Relaxed structures from a DFT study of these cases:
- an O vacancy near the interface of amorphous Al2O3 on amorphous In3GaZn2O8
- an O vacancy with added N near the interface of amorphous Al2O3 on amorphous In3GaZn2O8

They can include metastable forms and reference structures, such as a clean host or a free molecule. Learned potentials proposed many of the starting structures, and made any amorphous part.

A periodic cell (Al52Ga10In30NO157Zn20, charge +1), relaxed in r2SCAN:
270
Lattice="11 0 0 0 11 0 0 0 26.1985" pbc="T T T"
O 0.648 10.213 0.097
In 8.52 3.456 0.197
In 2.275 3.252 0.306
O 7.379 9.336 0.274
O 4.418 5.832 0.368
Zn 3.57 0.325 0.747
N 5.524 7.038 0.718
Zn 6.818 0.128 0.814
O 9.406 5.185 0.92
Ga 5.975 5.121 1.122
In 3.421 7.593 1.079
O 1.274 7.764 1.136
O 5.858 3.18 1.16
In 9.162 8.966 1.234
In 0.29 5.919 1.503
Zn 10.95 2.373 1.749
O 9.07 2.276 1.763
O 3.229 9.703 1.774
O 3.237 1.989 1.91
Zn 1.247 9.775 1.942
O 1.065 3.925 2.289
O 5.788 0.065 2.462
O 9.347 7.405 2.531
O 8.799 10.505 2.592
O 0.805 0.757 2.656
Zn 8.572 5.578 2.657
In 5.277 2.088 2.801
O 6.647 5.471 2.853
O 3.788 6.982 3.07
Ga 2.306 1.536 3.497
Ga 10.262 0.021 3.607
Zn 8.771 2.719 3.586
O 0.557 6.455 3.635
O 0.199 9.381 3.635
In 4.303 9.51 3.562
Zn 4.186 5.219 3.652
O 7.08 1.924 3.967
O 9.46 4.457 4.065
O 6.148 8.845 4.136
O 4.679 3.518 4.187
Ga 10.182 7.673 4.181
In 7.232 10.666 4.194
O 3.566 0.404 4.287
Zn 2.277 7.088 4.318
In 0.65 4.369 4.359
O 9.972 1.49 4.619
In 6.527 6.841 4.598
O 1.755 2.547 4.933
O 2.611 5.284 4.958
O 8.57 7.102 5.135
O 2.994 8.697 5.144
Zn 1.209 9.445 5.349
O 8.873 10.131 5.558
In 6.291 2.865 5.658
O 6.869 4.955 5.727
O 10.898 8.053 5.921
O 6.318 0.431 6.005
Zn 4.282 0.499 6.083
In 8.978 4.947 6.128
O 5.136 6.867 6.212
In 3.07 3.897 6.323
O 0.125 4.785 6.359
In 9.16 1.012 6.507
Zn 1.181 1.538 6.557
O 4.492 2.381 6.619
O 8.122 2.907 6.769
O 1.219 10.609 6.836
In 8.929 8.389 6.916
Zn 0.417 6.519 7.103
In 3.915 8.219 7.106
Zn 5.85 5.464 7.339
O 10.621 1.933 7.553
O 4.283 10.261 7.606
O 9.411 6.39 7.709
O 2.118 2.762 7.8
O 1.836 7.729 7.852
O 7.162 8.688 7.984
In 6.428 10.713 8.015
O 4.163 4.703 8.113
Ga 0.964 9.432 8.201
O 8.359 0.494 8.398
In 4.01 2.514 8.736
O 10.204 9.109 8.761
O 5.954 1.681 8.907
In 7.775 2.749 8.872
O 6.829 4.808 8.93
In 0.375 2.991 9.137
O 4.395 7.995 9.228
Zn 8.645 5.571 9.291
O 9.44 3.817 9.722
Zn 2.311 7.47 9.808
O 1.818 9.623 9.833
In 6.576 8.144 9.935
In 3.954 10.07 9.864
O 3.277 1.039 10.019
In 4.84 5.183 10.087
In 9.272 0.064 10.194
O 6.077 10.19 10.181
Ga 10.18 8.025 10.328
O 10.867 1.317 10.409
O 1.848 3.72 10.404
O 8.519 7.189 10.42
O 0.552 6.877 10.594
Zn 1.51 0.409 10.671
O 4.644 3.223 10.732
Zn 5.958 1.586 10.919
O 7.953 1.651 10.881
O 3.223 6.297 11.071
O 6.03 6.482 11.181
O 9.871 9.495 11.499
Ga 3.012 2.734 11.585
In 1.441 5.297 11.846
In 9.225 2.941 11.873
O 3.734 9.529 11.997
Zn 7.889 6.379 12.156
O 2.106 1.279 12.329
In 4.497 7.479 12.31
O 10.838 4.014 12.424
O 7.953 4.524 12.596
O 5.288 1.236 12.684
O 6.255 8.589 12.661
Zn 5.506 10.354 12.791
O 2.902 4.069 12.855
O 10.005 1.397 13.289
Ga 9.925 8.967 13.286
O 8.709 7.566 13.496
Ga 0.824 1.452 13.592
In 2.451 9.495 13.628
O 0.627 8.387 13.707
O 0.924 5.666 14.028
O 3.391 7.557 14
Al 10.95 4.238 14.15
Ga 5.888 2.066 14.184
O 5.68 3.911 14.237
Al 7.525 4.223 14.282
Zn 3.849 4.503 14.361
O 7.7 2.42 14.455
In 7.143 8.534 14.562
O 1.287 10.959 14.567
O 0.907 2.887 14.736
O 6.356 10.481 14.654
O 9.399 9.932 14.8
Al 0.755 7.109 14.932
O 9.437 4.51 15.03
In 9.144 1.091 15.21
O 7.274 5.72 15.341
O 3.064 9.427 15.706
O 10.213 7.274 15.846
Al 3.638 7.675 15.836
O 5.239 1.599 15.912
O 4.043 5.797 15.882
Al 8.965 5.999 15.936
O 5.618 7.712 15.917
O 1.919 6.928 16.215
Al 6.143 0.095 16.267
O 2.992 3.555 16.269
Al 9.763 8.978 16.291
Al 1.806 10.554 16.251
Al 5.761 5.883 16.37
Al 1.21 2.67 16.494
O 8.079 8.48 16.609
O 10.376 2.088 16.708
Al 2.371 5.228 16.66
O 7.824 0.42 16.788
O 2.041 1.171 16.869
Al 4.53 2.901 16.93
O 0.27 9.758 16.93
O 0.627 4.35 17.04
O 5.723 4.214 17.213
Al 9.763 3.62 17.39
O 5.492 9.889 17.373
O 8.882 5.205 17.524
Al 6.525 8.315 17.46
O 8.027 2.923 17.816
O 3.854 7.804 17.828
O 6.607 6.445 17.95
Al 7.256 4.499 18.097
O 2.572 10.3 18.216
Al 7.905 1.267 18.332
Al 4.077 9.458 18.315
O 4.185 2.064 18.427
O 2.536 5.352 18.414
Al 2.524 1.176 18.694
Al 0.819 9.677 18.664
O 1.412 2.621 18.796
Al 2.694 7.017 18.892
Al 1.097 4.426 19.046
O 1.308 8.047 19.13
O 6.456 0.654 19.168
O 10.173 3.553 19.205
O 6.814 8.605 19.216
O 10.14 9.162 19.281
O 9.307 0.951 19.377
Al 10.87 1.913 19.528
O 0.031 5.799 19.488
O 0.767 0.268 19.562
Al 7.203 6.881 19.656
Al 5.043 1.591 19.928
O 7.496 4.784 19.86
Al 10.649 7.504 19.881
Al 9.413 5.103 19.974
O 8.909 6.875 20.018
O 4.515 9.437 20.109
Al 6.366 10.051 20.265
Al 9.471 10.424 20.27
O 3.336 0.937 20.392
O 3.451 6.844 20.473
O 1.854 4.376 20.842
O 5.931 6.456 20.838
O 5.881 2.902 20.91
O 7.956 10.268 21.065
Al 4.812 7.829 21.238
O 0.419 1.984 21.284
Al 6.112 4.712 21.263
O 5.545 0.424 21.398
Al 0.936 0.27 21.455
O 2.051 9.902 21.546
Al 3.771 10.529 21.476
Al 2.966 5.559 21.562
O 0.141 7.518 21.591
O 9.753 4.769 21.717
O 10.395 10.496 21.755
O 6.148 8.831 21.904
Al 1.389 3.183 22.05
Al 6.414 1.775 22.227
O 4.371 4.65 22.177
Al 0.182 5.869 22.443
Al 1.697 8.236 22.363
O 3.627 8.343 22.534
Al 7.548 9.528 22.605
O 8.126 2.145 22.707
O 1.951 6.41 22.715
Al 8.716 3.869 22.84
O 7.16 4.774 22.771
O 2.785 2.487 22.929
O 0.73 4.2 23.263
O 3.936 10.958 23.309
O 8.979 8.898 23.41
Al 10.45 10.019 23.432
O 1.018 0.486 23.488
Al 4.145 3.474 23.49
O 7.01 10.954 23.635
O 5.572 2.411 23.662
O 0.725 8.834 23.832
Al 2.652 0.984 23.852
O 10.321 6.152 24.005
O 5.141 6.516 24.022
Al 8.298 1.127 24.212
Al 6.607 5.671 24.222
Al 4.086 7.867 24.158
Al 5.35 10.757 24.354
O 9.371 3.718 24.475
Al 9.31 7.487 24.464
O 9.791 0.288 24.573
Al 10.927 4.573 24.765
O 7.635 7.03 24.791
O 5.318 9.061 24.762
Al 0.495 0.741 25.34
O 4.009 3.43 25.265
O 2.778 8.116 25.302
O 6.706 4.479 25.547
O 2.395 1.096 25.563
O 7.46 1.761 25.627
Al 5.701 2.634 25.589
Al 0.994 8.533 25.621
Al 6.448 8.06 25.686
O 5.178 0.744 25.829
O 10.169 8.081 25.858
O 0.269 2.386 25.992
O 1.148 4.991 25.964

A periodic cell (Al52Ga10In30NO157Zn20, charge +2, net moment 1 μB), relaxed in r2SCAN:
270
Lattice="11 0 0 0 11 0 0 0 26.1985" pbc="T T T"
In 8.827 3.242 0.124
O 0.658 10.211 0.071
In 2.21 3.198 0.322
O 7.386 9.345 0.292
Zn 3.546 0.342 0.721
N 5.263 7.18 0.666
Zn 6.851 0.167 0.811
O 4.834 5.894 0.793
O 9.408 5.087 0.895
In 3.25 7.72 1.09
O 1.165 7.754 1.105
O 5.832 2.931 1.183
Ga 6.21 4.718 1.205
In 9.155 8.934 1.27
In 0.269 5.864 1.484
O 9.051 2.175 1.826
O 3.158 9.76 1.802
O 3.185 1.943 1.929
Zn 10.949 2.196 1.864
Zn 1.162 9.844 1.948
O 1.038 3.853 2.253
O 5.806 10.979 2.444
O 9.43 7.326 2.491
Zn 8.678 5.501 2.67
O 6.764 5.56 2.733
O 8.814 10.439 2.654
O 0.788 0.667 2.796
In 5.192 1.945 2.89
O 3.751 7.048 3.034
Ga 2.301 1.476 3.539
Zn 8.764 2.665 3.626
Zn 4.196 5.276 3.617
O 0.606 6.395 3.613
In 4.314 9.475 3.55
O 0.216 9.298 3.657
Ga 10.186 10.878 3.839
O 7.057 1.877 3.988
O 4.795 3.595 4.089
O 9.499 4.399 4.094
O 6.166 8.799 4.116
Ga 10.242 7.614 4.165
In 7.228 10.63 4.196
O 3.703 0.452 4.264
In 0.694 4.327 4.339
Zn 2.287 7.081 4.357
In 6.598 6.834 4.624
O 9.996 1.496 4.659
O 2.663 5.264 4.927
O 1.796 2.532 4.95
O 8.632 7.112 5.118
O 3.019 8.711 5.149
Zn 1.229 9.418 5.38
O 8.998 10.151 5.491
In 6.301 2.934 5.623
O 6.94 4.988 5.714
O 10.954 7.997 5.922
O 6.391 0.37 6.032
Zn 4.364 0.504 6.103
In 9.054 4.891 6.16
O 5.138 6.838 6.179
O 0.22 4.778 6.348
In 3.041 3.929 6.376
In 9.159 1.036 6.54
Zn 1.171 1.549 6.58
O 4.517 2.412 6.575
O 8.1 2.919 6.78
O 1.169 10.617 6.839
In 9.005 8.358 6.915
Zn 0.473 6.497 7.131
In 3.955 8.209 7.107
Zn 5.877 5.472 7.335
O 10.605 2.069 7.511
O 4.313 10.251 7.603
O 9.458 6.341 7.708
O 2.145 2.731 7.828
O 1.88 7.727 7.855
O 7.215 8.659 7.934
In 6.477 10.686 8.038
O 4.178 4.705 8.103
Ga 0.989 9.428 8.212
O 8.403 0.489 8.425
In 4.046 2.494 8.724
O 10.236 9.057 8.738
O 5.978 1.667 8.912
In 7.778 2.762 8.89
O 6.838 4.824 8.924
In 0.379 2.987 9.169
O 4.452 7.965 9.207
Zn 8.666 5.564 9.305
O 9.435 3.812 9.763
Zn 2.304 7.476 9.823
O 1.857 9.601 9.834
In 6.606 8.104 9.891
In 3.999 10.046 9.862
O 3.332 1.012 10.009
In 4.822 5.208 10.081
O 6.13 10.148 10.161
In 9.257 0.095 10.27
Ga 10.184 8.028 10.332
O 10.915 1.266 10.354
O 1.833 3.754 10.419
O 8.529 7.181 10.42
O 0.55 6.877 10.607
Zn 1.567 0.402 10.664
O 4.637 3.24 10.716
Zn 5.942 1.611 10.928
O 7.943 1.679 10.906
O 3.221 6.317 11.076
O 6.035 6.482 11.182
O 9.867 9.494 11.502
Ga 3.009 2.777 11.587
In 9.184 2.986 11.926
In 1.424 5.322 11.877
O 3.752 9.535 11.99
Zn 7.875 6.415 12.177
O 2.113 1.316 12.312
In 4.513 7.483 12.318
O 10.816 4.043 12.466
O 7.951 4.568 12.65
O 5.289 1.242 12.684
O 6.262 8.591 12.681
Zn 5.507 10.357 12.806
O 2.905 4.107 12.855
O 9.998 1.396 13.262
Ga 9.923 8.978 13.296
O 8.713 7.577 13.515
Ga 0.82 1.472 13.57
In 2.448 9.497 13.611
O 0.623 8.39 13.704
O 3.383 7.571 13.993
O 0.926 5.673 14.072
Ga 5.892 2.069 14.184
Al 10.94 4.254 14.197
O 5.671 3.915 14.256
Al 7.501 4.24 14.321
O 7.708 2.436 14.442
Zn 3.842 4.512 14.372
O 1.277 10.966 14.528
In 7.148 8.559 14.575
O 0.893 2.885 14.741
O 6.359 10.507 14.655
O 9.384 9.945 14.805
Al 0.743 7.132 14.95
O 9.445 4.505 15.134
In 9.15 1.102 15.204
O 7.271 5.73 15.377
O 3.063 9.454 15.692
Al 3.632 7.701 15.828
O 5.24 1.62 15.911
O 4.03 5.823 15.874
O 10.207 7.3 15.87
O 5.611 7.734 15.914
Al 8.952 6.037 15.986
O 1.914 6.967 16.226
Al 1.796 10.576 16.215
Al 6.141 0.118 16.268
O 2.981 3.578 16.251
Al 9.75 9.005 16.307
Al 5.74 5.907 16.38
Al 1.203 2.682 16.505
Al 2.354 5.252 16.636
O 8.068 8.486 16.62
O 10.368 2.096 16.71
O 7.822 0.439 16.786
O 2.052 1.183 16.836
Al 4.518 2.926 16.913
O 0.266 9.792 16.907
O 0.615 4.38 17.018
O 5.701 4.239 17.219
Al 9.751 3.659 17.334
O 5.485 9.918 17.374
Al 6.503 8.335 17.461
O 8.88 5.254 17.585
O 8.014 2.963 17.783
O 3.847 7.836 17.813
O 6.58 6.467 17.957
Al 7.233 4.527 18.103
O 2.558 10.329 18.217
Al 7.894 1.31 18.315
Al 4.059 9.488 18.298
O 4.167 2.091 18.408
O 2.519 5.375 18.387
Al 0.804 9.708 18.641
Al 2.517 1.196 18.666
O 1.391 2.628 18.737
Al 2.667 7.043 18.849
Al 1.095 4.439 19.028
O 1.28 8.071 19.099
O 6.44 0.705 19.16
O 10.172 3.58 19.17
O 6.777 8.627 19.219
O 10.11 9.192 19.229
O 9.282 0.989 19.373
Al 10.856 1.933 19.502
O 0.738 0.279 19.562
O 0.055 5.814 19.56
Al 7.181 6.905 19.655
Al 10.626 7.541 19.849
Al 5.021 1.644 19.911
O 7.463 4.808 19.868
Al 9.392 5.124 19.916
O 8.896 6.898 19.968
O 4.487 9.484 20.1
Al 6.34 10.097 20.234
Al 9.454 10.449 20.237
O 3.31 0.994 20.384
O 3.442 6.869 20.424
O 1.926 4.337 20.775
O 5.834 2.956 20.914
O 5.923 6.497 20.863
O 7.935 10.27 21.036
Al 4.773 7.864 21.202
O 0.418 2.007 21.259
Al 6.091 4.756 21.282
O 5.522 0.47 21.388
Al 3.758 10.596 21.448
Al 0.916 0.286 21.463
Al 2.956 5.576 21.51
O 2.06 9.921 21.547
O 0.082 7.609 21.566
O 9.693 4.801 21.677
O 10.37 10.504 21.734
O 6.081 8.867 21.903
Al 1.419 3.195 22.006
Al 6.362 1.831 22.218
O 4.361 4.723 22.22
Al 0.123 5.918 22.328
Al 1.682 8.254 22.334
O 1.885 6.424 22.61
O 3.616 8.262 22.56
Al 7.507 9.517 22.557
O 8.084 2.14 22.702
Al 8.695 3.868 22.801
O 7.133 4.778 22.809
O 2.798 2.542 22.951
O 0.726 4.252 23.163
O 3.915 10.957 23.303
O 8.905 8.835 23.367
Al 10.371 9.938 23.373
O 1.027 0.54 23.46
Al 4.132 3.546 23.543
O 6.976 10.9 23.627
O 5.55 2.446 23.676
Al 2.655 1.026 23.843
O 0.701 8.855 23.804
O 10.316 6.212 23.94
Al 8.265 1.053 24.155
Al 4.06 7.797 24.183
Al 6.6 5.585 24.318
O 5.099 6.414 24.264
Al 5.323 10.692 24.337
O 9.427 3.755 24.399
O 9.766 0.225 24.503
Al 9.248 7.469 24.461
Al 10.949 4.673 24.648
O 5.287 9.003 24.794
O 7.606 6.968 24.892
Al 0.451 0.708 25.282
O 4.02 3.469 25.328
O 2.697 8.046 25.27
O 2.354 1.158 25.555
O 7.502 1.69 25.61
Al 5.717 2.561 25.575
O 6.78 4.344 25.601
Al 0.923 8.533 25.582
Al 6.468 8.074 25.727
O 5.163 0.702 25.795
O 10.109 8.119 25.819
O 1.126 4.937 25.922
O 0.109 2.268 26.071

A periodic cell (Al52Ga10In30NO157Zn20, charge +3), relaxed in r2SCAN:
270
Lattice="11 0 0 0 11 0 0 0 26.1985" pbc="T T T"
O 0.593 10.198 0.076
In 9.025 3.015 0.179
In 2.144 3.254 0.317
O 7.303 9.166 0.304
N 5.798 6.465 0.599
Zn 3.532 0.406 0.734
Zn 6.779 0.019 0.751
O 4.623 6.16 0.837
Ga 6.808 4.819 1.113
O 1.087 7.78 1.116
In 3.141 7.756 1.117
O 5.963 3.153 1.169
O 8.674 4.804 1.235
In 9.083 8.783 1.283
In 0.122 5.91 1.503
O 3.179 9.784 1.742
O 3.247 2.001 1.927
O 9.208 1.966 1.912
Zn 1.164 9.871 1.948
Zn 0.084 2.08 1.962
O 0.954 3.909 2.157
O 9.548 7.09 2.416
O 5.833 10.963 2.435
O 8.833 10.242 2.718
In 5.393 1.982 2.755
O 0.919 0.616 2.861
O 6.571 5.679 2.952
O 3.926 7.263 2.96
Zn 8.55 5.488 3.199
In 4.327 9.444 3.545
Ga 2.449 1.45 3.557
Zn 4.649 5.226 3.576
O 0.754 6.406 3.602
Zn 8.931 2.572 3.679
O 0.268 9.252 3.676
Ga 10.17 10.755 3.923
O 7.206 1.816 3.992
O 4.929 3.419 4.091
Ga 10.375 7.587 4.149
In 7.234 10.627 4.246
O 3.698 0.336 4.324
O 9.672 4.298 4.294
In 0.91 4.379 4.262
Zn 2.517 6.995 4.345
O 6.149 8.847 4.284
O 3.007 5.179 4.665
O 10.129 1.381 4.751
O 1.851 2.555 4.892
In 6.642 6.911 4.856
O 8.703 7.199 4.958
O 3.028 8.658 5.196
Zn 1.285 9.416 5.443
O 9.002 10.127 5.543
In 6.294 2.852 5.617
O 7.119 4.941 5.798
O 0.003 7.969 5.932
O 6.372 0.395 6.061
Zn 4.358 0.521 6.137
O 0.871 4.837 6.349
O 5.125 6.742 6.265
In 2.943 4.02 6.425
In 9.301 4.398 6.398
Zn 1.07 1.649 6.471
In 9.249 0.966 6.641
O 4.457 2.441 6.587
O 0.91 10.7 6.836
O 7.979 2.718 6.859
In 9.073 8.252 6.875
Zn 0.592 6.523 7.138
In 3.978 8.19 7.131
O 10.483 2.61 7.237
Zn 5.922 5.323 7.336
O 9.597 6.099 7.623
O 4.327 10.23 7.623
O 7.254 8.583 7.836
O 2.099 2.597 7.852
O 1.917 7.807 7.878
In 6.531 10.653 8.025
O 4.157 4.678 8.119
Ga 0.96 9.484 8.229
O 8.466 0.464 8.501
In 4.029 2.457 8.699
O 10.248 8.919 8.686
O 5.955 1.601 8.95
In 7.713 2.725 8.969
O 6.849 4.78 8.973
In 0.375 2.993 9.132
O 4.484 7.919 9.212
Zn 8.696 5.518 9.282
O 9.419 3.751 9.808
Zn 2.267 7.507 9.845
In 6.619 8.031 9.793
O 1.875 9.606 9.828
In 4.045 10.015 9.85
O 10.975 1.098 9.973
O 3.421 0.988 10.064
In 4.771 5.231 10.073
O 6.196 10.066 10.115
Ga 10.167 8.018 10.327
In 9.223 0.152 10.421
O 1.779 3.78 10.424
O 8.531 7.133 10.379
Zn 1.616 0.413 10.616
O 0.532 6.883 10.645
O 4.599 3.261 10.704
Zn 5.835 1.604 10.94
O 7.886 1.698 10.986
O 3.188 6.334 11.084
O 6.02 6.483 11.171
O 9.845 9.479 11.505
Ga 2.975 2.813 11.572
In 1.385 5.334 11.898
In 9.094 3.062 11.991
O 3.758 9.535 11.98
Zn 7.825 6.469 12.173
O 2.033 1.364 12.253
In 4.508 7.484 12.308
O 10.762 4.069 12.518
O 5.246 1.234 12.709
O 7.903 4.636 12.707
O 6.247 8.584 12.713
Zn 5.489 10.35 12.828
O 2.869 4.118 12.86
O 9.966 1.373 13.191
Ga 9.908 8.972 13.302
O 8.698 7.578 13.53
Ga 0.785 1.484 13.55
In 2.434 9.485 13.582
O 0.606 8.387 13.7
O 3.368 7.57 13.983
O 0.928 5.67 14.118
Ga 5.872 2.062 14.193
Al 10.927 4.266 14.249
O 5.626 3.907 14.288
O 7.698 2.457 14.419
Al 7.428 4.258 14.351
Zn 3.8 4.525 14.379
O 1.264 10.969 14.481
In 7.132 8.575 14.586
O 6.35 10.529 14.664
O 0.852 2.865 14.752
O 9.361 9.96 14.799
Al 0.727 7.149 14.96
In 9.141 1.116 15.189
O 9.444 4.499 15.232
O 7.243 5.73 15.416
O 3.055 9.471 15.669
Al 3.609 7.716 15.816
O 5.23 1.635 15.926
O 3.993 5.837 15.878
O 10.191 7.322 15.874
O 5.586 7.748 15.919
Al 8.921 6.081 16.009
O 1.895 7.005 16.236
Al 1.777 10.584 16.166
Al 6.128 0.135 16.277
O 2.949 3.593 16.258
Al 9.728 9.024 16.302
Al 5.695 5.927 16.394
Al 1.195 2.689 16.525
Al 2.3 5.272 16.628
O 8.052 8.482 16.621
O 10.351 2.102 16.726
O 7.812 0.459 16.782
O 2.042 1.174 16.813
Al 4.49 2.943 16.912
O 0.254 9.805 16.87
O 0.588 4.417 16.98
Al 9.748 3.723 17.244
O 5.664 4.261 17.235
O 5.479 9.934 17.389
Al 6.484 8.348 17.462
O 8.88 5.311 17.618
O 8.01 3.01 17.736
O 3.834 7.849 17.815
O 6.553 6.49 17.961
Al 7.218 4.558 18.077
O 2.542 10.315 18.22
Al 7.876 1.363 18.29
Al 4.048 9.498 18.298
O 4.128 2.094 18.398
O 2.448 5.406 18.385
Al 2.486 1.186 18.639
Al 0.777 9.709 18.595
O 1.376 2.646 18.673
Al 2.647 7.064 18.842
O 1.207 8.043 19.046
O 10.191 3.64 19.121
Al 1.105 4.433 19.096
O 6.42 0.759 19.153
O 6.773 8.651 19.225
O 10.07 9.23 19.196
O 9.251 1.033 19.361
Al 10.827 1.96 19.427
O 0.723 0.304 19.479
Al 7.166 6.924 19.643
O 7.421 4.809 19.844
Al 4.973 1.671 19.902
Al 9.344 5.09 19.924
O 0.115 5.784 19.934
O 8.898 6.878 19.909
Al 10.585 7.588 19.854
O 4.487 9.503 20.108
Al 6.321 10.146 20.201
Al 9.411 10.484 20.215
O 3.264 1.001 20.38
O 3.449 6.883 20.404
O 2.077 4.255 20.737
O 5.745 2.989 20.923
O 5.913 6.52 20.858
O 7.896 10.301 21.029
O 0.43 2.024 21.187
Al 6.076 4.772 21.235
Al 4.76 7.886 21.205
Al 0.919 0.306 21.345
O 5.49 0.494 21.384
Al 3.742 10.617 21.448
Al 2.957 5.59 21.498
O 2.04 9.936 21.525
O 10.989 7.767 21.555
O 9.586 4.729 21.664
O 10.36 10.579 21.68
Al 1.44 3.183 21.963
O 6.05 8.862 21.975
Al 0.054 5.942 22.077
Al 6.294 1.869 22.229
O 4.348 4.815 22.341
Al 1.604 8.276 22.312
O 1.791 6.45 22.469
O 3.567 8.255 22.561
Al 7.483 9.562 22.558
O 8.015 2.146 22.732
O 7.096 4.792 22.727
Al 8.632 3.857 22.84
O 2.768 2.514 22.95
O 0.711 4.264 23.066
O 8.92 8.954 23.349
Al 10.418 10.056 23.337
O 3.876 10.951 23.314
O 0.968 0.507 23.47
Al 4.074 3.537 23.564
O 5.469 2.419 23.697
O 10.278 6.263 23.736
O 6.924 10.899 23.666
Al 2.594 1.006 23.84
O 0.669 8.872 23.817
Al 8.213 1.051 24.17
Al 6.593 5.621 24.197
Al 4.005 7.951 24.201
Al 9.275 7.53 24.335
O 9.387 3.821 24.448
O 5.231 6.71 24.416
Al 5.275 10.79 24.386
O 9.74 0.279 24.512
Al 10.891 4.777 24.482
O 7.66 6.961 24.76
O 5.152 9.127 24.967
Al 0.427 0.696 25.304
O 3.917 3.555 25.34
O 2.648 8.018 25.302
O 6.636 4.334 25.362
O 2.314 1.164 25.553
O 7.518 1.693 25.646
Al 5.742 2.702 25.596
Al 6.391 7.97 25.554
Al 0.852 8.531 25.593
O 5.161 0.808 25.843
O 10.073 8.007 25.812
O 0.84 4.99 25.928
O 0.109 2.246 26.119
